Relaxed structures: ZrSe2 on WSSe

In the stack, the two sheets are strained by up to about 3% to share a cell.

The stack (S4Se10W4Zr3), relaxed in r2SCAN+rVV10:
21
Lattice="6.5258 0 0 -3.2629 5.6515 0 0 0 23.8479" pbc="T T F"
S 0 1.884 7.009
S 3.263 1.884 7.009
S -1.631 4.71 7.009
S 1.632 4.709 7.009
W -0.001 0 8.53
W 3.264 0.001 8.53
W -1.632 2.826 8.53
W 1.631 2.824 8.53
Se -0.003 1.884 10.223
Se 3.264 1.884 10.225
Se -1.63 4.713 10.217
Se 1.632 4.705 10.22
Se 4.661 0.174 13.704
Se 1.4 2.055 13.701
Se -1.865 3.935 13.707
Zr 0.309 0.17 15.281
Zr 3.573 2.054 15.284
Zr 0.309 3.937 15.282
Se 2.485 0.17 16.858
Se -0.777 2.053 16.859
Se 2.484 3.938 16.859
